Relaxed structures: P63/mmc Tc(10-10) on R-3m KDyS2(10-14)

6 cells of Tc(10-10) on 2 of KDyS2(10-14), with [1-210] along [1-210]; the film is strained by −1.4% and −2.0% in the plane and +2.0% along its normal. The learned potential PET-MAD placed the film on the substrate, for up to three pairs of terminations. DFT then relaxed up to 6 Å on each side of the interface, with the rest of the substrate held and the rest of the film rigid, and the same atoms of each slab alone.

The interface (Dy14K14S28Tc60), relaxed in r2SCAN+rVV10:
116
Lattice="8.0367 0 0 0 8.6279 0 0 0 44.8" pbc="T T F"
K 0.005 5.969 7.181
K 4.024 5.969 7.181
S 2.012 8.453 7.176
S 6.03 8.453 7.176
S 2.011 3.482 7.528
S 6.029 3.482 7.528
Dy 0 1.564 7.56
Dy 4.018 1.564 7.56
S 0.001 1.685 10.205
S 4.019 1.685 10.205
Dy 2.009 3.602 10.277
Dy 6.027 3.602 10.277
K 2.011 7.853 10.278
K 6.029 7.853 10.278
S 0 5.452 10.456
S 4.018 5.452 10.456
S 2.009 3.582 13.054
S 6.028 3.582 13.054
K 0 1.142 13.235
K 4.018 1.142 13.235
Dy 0 5.456 13.235
Dy 4.018 5.456 13.235
S 2.009 7.329 13.415
S 6.028 7.329 13.415
S 0 5.454 15.988
S 4.018 5.454 15.988
K 2.009 3.013 16.168
K 6.028 3.013 16.168
Dy 2.009 7.327 16.168
Dy 6.028 7.327 16.168
S 0 0.573 16.349
S 4.018 0.573 16.349
S 2.009 7.325 18.922
S 6.028 7.325 18.922
Dy 0 0.571 19.102
Dy 4.018 0.571 19.102
K 0 4.885 19.102
K 4.018 4.885 19.102
S 2.009 2.444 19.283
S 6.028 2.444 19.283
S 0.005 0.558 21.822
S 4.015 0.558 21.822
K 6.029 6.704 21.917
Dy 6.029 2.45 22.038
Dy 2.01 2.426 22.051
K 2.01 6.721 22.057
S 0.029 4.274 22.266
S 3.992 4.274 22.266
S 6.03 2.358 24.76
K 4.06 8.581 24.77
K 8 8.581 24.77
S 6.03 6.188 24.854
S 2.012 2.353 25.051
Dy 4.077 4.286 25.067
Dy 7.983 4.286 25.067
S 2.012 6.187 25.226
Tc 6.031 2.243 27.193
Tc 6.031 6.316 27.22
Tc 0.698 2.1 27.305
Tc 3.327 2.1 27.305
Tc 0.692 6.471 27.334
Tc 3.333 6.472 27.334
Tc 2.014 4.275 28.149
Tc 4.698 8.583 28.117
Tc 7.366 8.583 28.116
Tc 4.686 4.293 28.158
Tc 7.379 4.293 28.158
Tc 2.014 8.602 28.173
Tc 2.013 2.149 29.603
Tc 4.705 2.111 29.641
Tc 7.357 2.111 29.641
Tc 2.013 6.421 29.611
Tc 4.708 6.457 29.698
Tc 7.354 6.457 29.697
Tc 0.672 4.28 30.479
Tc 3.355 4.28 30.479
Tc 6.032 4.272 30.481
Tc 0.674 8.603 30.474
Tc 3.353 8.603 30.474
Tc 6.032 8.609 30.483
Tc 0.674 2.125 32.043
Tc 3.348 2.125 32.043
Tc 0.674 6.444 32.05
Tc 3.349 6.444 32.05
Tc 6.03 2.129 32.075
Tc 6.03 6.441 32.08
Tc 2.012 4.286 32.875
Tc 4.691 4.286 32.875
Tc 7.37 4.286 32.875
Tc 2.012 8.6 32.875
Tc 4.691 8.6 32.875
Tc 7.37 8.6 32.875
Tc 2.009 2.127 34.473
Tc 4.688 2.127 34.473
Tc 7.367 2.127 34.473
Tc 2.009 6.441 34.473
Tc 4.688 6.441 34.473
Tc 7.367 6.441 34.473
Tc 0.67 4.285 35.321
Tc 3.349 4.285 35.321
Tc 6.027 4.285 35.321
Tc 0.67 8.599 35.321
Tc 3.349 8.599 35.321
Tc 6.027 8.599 35.321
Tc 0.674 2.126 36.858
Tc 3.353 2.126 36.858
Tc 6.032 2.126 36.858
Tc 0.674 6.44 36.858
Tc 3.353 6.44 36.858
Tc 6.032 6.44 36.858
Tc 2.009 4.285 37.592
Tc 4.688 4.285 37.592
Tc 7.367 4.285 37.592
Tc 2.009 8.598 37.592
Tc 4.688 8.598 37.592
Tc 7.367 8.598 37.592

The strained slab of P63/mmc Tc(10-10) alone (Tc60), relaxed in r2SCAN+rVV10:
60
Lattice="8.0367 0 0 0 8.6279 0 0 0 24" pbc="T T F"
Tc 0.678 2.14 6.879
Tc 3.357 2.14 6.879
Tc 6.036 2.14 6.879
Tc 0.678 6.454 6.879
Tc 3.357 6.454 6.879
Tc 6.036 6.454 6.879
Tc 2.02 4.297 7.658
Tc 4.699 4.297 7.658
Tc 7.378 4.297 7.658
Tc 2.02 8.611 7.658
Tc 4.699 8.611 7.658
Tc 7.378 8.611 7.658
Tc 2.017 2.14 9.161
Tc 4.696 2.14 9.161
Tc 7.375 2.14 9.161
Tc 2.017 6.454 9.161
Tc 4.696 6.454 9.161
Tc 7.375 6.454 9.161
Tc 0.679 4.297 10.004
Tc 3.358 4.297 10.004
Tc 6.037 4.297 10.004
Tc 0.679 8.611 10.004
Tc 3.358 8.611 10.004
Tc 6.037 8.611 10.004
Tc 0.677 2.14 11.588
Tc 3.356 2.14 11.588
Tc 6.035 2.14 11.588
Tc 0.677 6.454 11.588
Tc 3.356 6.454 11.588
Tc 6.035 6.454 11.588
Tc 2.018 4.297 12.408
Tc 4.697 4.297 12.408
Tc 7.376 4.297 12.408
Tc 2.018 8.611 12.408
Tc 4.697 8.611 12.408
Tc 7.376 8.611 12.408
Tc 2.015 2.139 14.007
Tc 4.694 2.139 14.007
Tc 7.373 2.139 14.007
Tc 2.015 6.453 14.007
Tc 4.694 6.453 14.007
Tc 7.373 6.453 14.007
Tc 0.676 4.296 14.854
Tc 3.354 4.296 14.854
Tc 6.033 4.296 14.854
Tc 0.676 8.61 14.854
Tc 3.354 8.61 14.854
Tc 6.033 8.61 14.854
Tc 0.68 2.138 16.392
Tc 3.359 2.138 16.392
Tc 6.038 2.138 16.392
Tc 0.68 6.452 16.392
Tc 3.359 6.452 16.392
Tc 6.038 6.452 16.392
Tc 2.015 4.296 17.126
Tc 4.694 4.296 17.126
Tc 7.373 4.296 17.126
Tc 2.015 8.61 17.126
Tc 4.694 8.61 17.126
Tc 7.373 8.61 17.126
